Relaxed structures: Pnma Ca2SiO4(110) on C2/c BiVO4(110)

1 cell of Ca2SiO4(110) on 2 of BiVO4(110), with [001] along [001]; the film is strained by +0.8% and −3.1% in the plane and +0.9% along its normal. The learned potential PET-MAD placed the film on the substrate, for up to three pairs of terminations. DFT then relaxed up to 6 Å on each side of the interface, with the rest of the substrate held and the rest of the film rigid, and the same atoms of each slab alone.

The interface (16 Bi, 28 Ca, 120 O, 14 Si and 16 V atoms), relaxed in r2SCAN+rVV10:
194
Lattice="5.1104 0 0 0.0016 12.6461 0 0 0 53.76" pbc="T T F"
O 2.999 3.998 6.541
O 0.445 10.321 6.541
Bi 1.324 2.122 6.775
Bi 3.88 8.445 6.775
O 4.467 6.286 6.954
O 1.913 12.609 6.954
O 4.568 1.022 7.418
O 2.014 7.345 7.418
V 3.949 4.812 7.618
V 1.394 11.135 7.618
O 0.271 3.776 7.912
O 2.827 10.099 7.912
O 2.407 2.218 8.626
O 4.963 8.541 8.626
V 3.817 1.169 8.917
V 1.262 7.492 8.917
O 3.133 5.037 9.156
O 0.578 11.36 9.156
O 0.594 6.094 9.684
O 3.15 12.417 9.684
O 5.006 1.76 9.952
Bi 1.328 3.891 10.012
O 2.451 8.083 9.952
Bi 3.884 10.214 10.012
Bi 1.304 0.146 11.262
Bi 3.86 6.469 11.262
O 2.586 2.226 11.377
O 0.032 8.549 11.377
O 4.549 4.168 11.605
O 1.995 10.491 11.605
O 1.994 5.145 12.038
O 4.55 11.468 12.038
V 3.836 2.811 12.394
V 1.282 9.134 12.394
O 0.003 1.681 12.685
O 2.559 8.004 12.685
O 2.558 0.281 13.282
O 0.004 6.604 13.282
V 1.281 5.473 13.573
V 3.837 11.796 13.573
O 3.123 3.14 13.929
O 0.569 9.463 13.929
O 0.568 4.116 14.362
O 3.124 10.439 14.362
O 2.558 6.018 14.605
O 0.004 12.341 14.605
Bi 1.28 1.78 14.736
Bi 3.836 8.103 14.736
Bi 3.835 4.433 15.911
Bi 1.281 10.756 15.911
O 2.557 0.195 16.042
O 0.003 6.518 16.042
O 4.548 2.097 16.285
O 1.993 8.42 16.285
O 1.992 3.074 16.718
O 4.548 9.397 16.718
V 3.834 0.74 17.074
V 1.28 7.063 17.074
O 2.557 5.932 17.365
O 0.003 12.255 17.365
O 0.002 4.533 17.962
O 2.558 10.856 17.962
V 1.279 3.402 18.253
V 3.835 9.725 18.253
O 3.121 1.069 18.609
O 0.567 7.392 18.609
O 0.582 2.02 18.93
O 3.182 8.332 19.027
O 2.591 3.945 19.267
Bi 3.794 6.069 19.329
O 5.064 10.321 19.293
Bi 1.241 12.308 19.4
Bi 3.795 2.351 20.522
O 0.244 4.339 20.705
O 2.514 10.652 20.683
Bi 1.25 8.677 20.8
O 1.983 6.437 20.926
O 4.491 12.643 20.911
O 1.91 1.402 21.314
V 3.857 11.195 21.645
V 1.363 5.046 21.731
O 4.61 7.377 21.918
O 2.863 4.156 22.037
O 0.003 10.083 22.043
O 4.674 2.341 22.794
O 2.287 8.561 22.845
V 1.151 1.569 22.876
O 3.213 11.451 23.145
O 0.614 5.144 23.262
V 3.736 7.747 23.322
O 0.887 0.052 23.446
O 2.188 2.353 23.96
Bi 3.884 4.143 23.954
O 3.295 6.351 24.221
Ca 3.615 0.587 24.355
Bi 1.016 10.224 24.385
O 4.538 8.709 24.552
O 4.97 11.651 25.597
O 4.97 1.647 25.738
O 2.174 0.255 26.26
O 1.871 9.455 26.335
Si 0.559 0.333 26.382
Ca 3.516 7.57 26.872
Ca 3.428 11.207 27.206
Ca 3.43 1.963 27.487
O 4.987 0.184 27.857
Si 1.205 9.342 27.88
O 4.693 9.371 27.86
O 4.465 3.678 28.206
O 4.306 6.339 28.464
O 1.905 8.024 28.503
O 1.877 10.585 28.707
O 2.204 4.781 29.124
Si 3.808 4.901 29.069
O 2.415 1.303 29.339
Ca 0.887 3.13 29.833
Ca 3.428 9.257 29.923
Ca 0.832 12.254 29.878
Ca 0.962 6.458 30.069
O 4.521 4.774 30.565
Si 3.07 1.313 30.849
O 4.691 1.358 30.87
O 4.957 8.152 31.16
O 4.909 10.715 31.19
O 2.382 0.011 31.57
O 2.38 2.583 31.602
Si 0.508 9.442 31.946
O 2.133 9.391 31.905
O 1.897 5.973 32.219
Ca 3.5 4.239 32.649
Ca 0.877 1.362 32.839
Ca 3.434 7.686 32.84
Ca 3.368 11.136 33.029
O 4.969 9.402 33.459
Si 1.249 5.931 33.733
O 4.734 5.98 33.774
O 4.484 0.146 34.077
O 4.485 2.718 34.107
O 1.932 4.646 34.484
O 1.929 7.216 34.516
O 2.179 1.382 34.818
Si 3.804 1.432 34.858
O 2.415 10.607 35.133
Ca 0.814 8.874 35.564
Ca 3.433 6 35.754
Ca 0.879 12.323 35.754
Ca 0.943 3.125 35.94
O 4.453 1.391 36.372
Si 3.064 10.567 36.647
O 4.688 10.619 36.687
O 4.936 4.779 36.991
O 4.937 7.352 37.022
O 2.383 9.28 37.397
O 2.381 11.851 37.429
O 2.132 6.013 37.733
Si 0.508 6.065 37.773
O 1.896 2.595 38.047
Ca 3.499 0.862 38.476
Ca 3.433 4.309 38.667
Ca 0.879 10.631 38.666
Ca 3.368 7.758 38.856
O 4.969 6.024 39.286
Si 1.248 2.554 39.56
O 4.734 2.603 39.601
O 4.485 9.414 39.904
O 4.486 11.987 39.934
O 1.932 1.268 40.311
O 1.929 3.839 40.343
O 2.186 10.674 40.681
Si 3.807 10.694 40.67
O 2.331 7.302 40.881
Ca 0.798 5.549 41.362
Ca 3.433 2.559 41.555
Ca 0.836 8.877 41.65
Ca 0.95 12.391 41.772
O 4.48 10.7 42.178
Si 3.032 7.197 42.378
O 4.638 7.195 42.356
O 4.96 3.912 42.717
O 4.928 1.339 42.93
O 2.432 5.816 43.003
O 2.448 8.477 43.215
Si 0.495 2.689 43.604
O 2.13 2.65 43.629
O 1.952 11.946 43.979
Ca 3.442 10.156 44.06
Ca 3.448 4.495 44.301
Ca 3.463 1.048 44.711
O 4.884 2.83 45.063
Si 1.354 11.728 45.484
O 4.832 11.701 45.549
O 2.053 10.352 46.08
O 2.064 0.22 46.453
Ca 3.486 11.448 47.244

The strained slab of Pnma Ca2SiO4(110) alone (28 Ca, 56 O and 14 Si atoms), relaxed in r2SCAN+rVV10:
98
Lattice="5.1104 0 0 0.0016 12.6461 0 0 0 36" pbc="T T F"
Ca 3.365 0.559 6.512
O 4.786 11.786 7.288
O 4.802 1.654 7.657
O 2.026 0.301 8.185
Si 0.391 0.278 8.258
O 1.975 9.174 8.692
Ca 3.4 10.967 9.046
Ca 3.423 7.535 9.498
Ca 3.42 1.85 9.7
O 4.908 0.062 9.764
O 4.733 9.373 10.138
Si 1.258 9.334 10.156
O 4.422 3.52 10.537
O 4.448 6.177 10.729
O 1.938 10.69 10.812
O 1.909 8.123 11.055
O 2.225 4.818 11.385
Si 3.834 4.806 11.364
O 2.385 1.301 11.576
Ca 0.802 12.271 11.989
Ca 0.924 3.135 12.105
Ca 3.419 9.501 12.22
Ca 0.95 6.47 12.393
O 4.53 4.707 12.865
Si 3.058 1.306 13.088
O 4.681 1.338 13.071
O 4.902 8.19 13.398
O 4.964 10.765 13.458
O 2.376 0.01 13.819
O 2.375 2.581 13.851
Si 0.502 9.441 14.195
O 2.127 9.389 14.155
O 1.891 5.971 14.469
Ca 3.494 4.238 14.898
Ca 0.872 1.361 15.088
Ca 3.428 7.685 15.089
Ca 3.362 11.134 15.279
O 4.963 9.401 15.709
Si 1.243 5.93 15.982
O 4.729 5.979 16.023
O 4.478 0.145 16.326
O 4.479 2.717 16.356
O 1.927 4.644 16.733
O 1.923 7.215 16.765
O 2.173 1.381 17.067
Si 3.798 1.431 17.108
O 2.409 10.606 17.383
Ca 0.808 8.873 17.813
Ca 3.427 5.998 18.003
Ca 0.873 12.321 18.003
Ca 0.937 3.124 18.19
O 4.447 1.39 18.621
Si 3.058 10.565 18.896
O 4.683 10.617 18.936
O 4.931 4.777 19.24
O 4.931 7.35 19.271
O 2.378 9.279 19.647
O 2.376 11.85 19.678
O 2.127 6.012 19.982
Si 0.502 6.063 20.022
O 1.891 2.594 20.296
Ca 3.493 0.86 20.726
Ca 3.428 4.308 20.917
Ca 0.873 10.629 20.915
Ca 3.362 7.757 21.106
O 4.963 6.023 21.536
Si 1.242 2.552 21.81
O 4.728 2.601 21.85
O 4.48 9.413 22.153
O 4.481 11.985 22.183
O 1.926 1.267 22.56
O 1.923 3.837 22.592
O 2.18 10.673 22.93
Si 3.802 10.693 22.919
O 2.325 7.301 23.13
Ca 0.792 5.548 23.612
Ca 3.427 2.558 23.805
Ca 0.83 8.875 23.9
Ca 0.945 12.389 24.021
O 4.475 10.698 24.428
Si 3.026 7.196 24.627
O 4.633 7.194 24.605
O 4.954 3.91 24.966
O 4.923 1.338 25.179
O 2.426 5.815 25.253
O 2.443 8.476 25.465
O 2.124 2.649 25.878
Si 0.489 2.688 25.853
O 1.946 11.945 26.228
Ca 3.437 10.155 26.309
Ca 3.442 4.493 26.55
Ca 3.458 1.046 26.96
O 4.878 2.829 27.313
Si 1.348 11.726 27.733
O 4.826 11.7 27.798
O 2.047 10.351 28.33
O 2.058 0.219 28.702
Ca 3.481 11.447 29.494
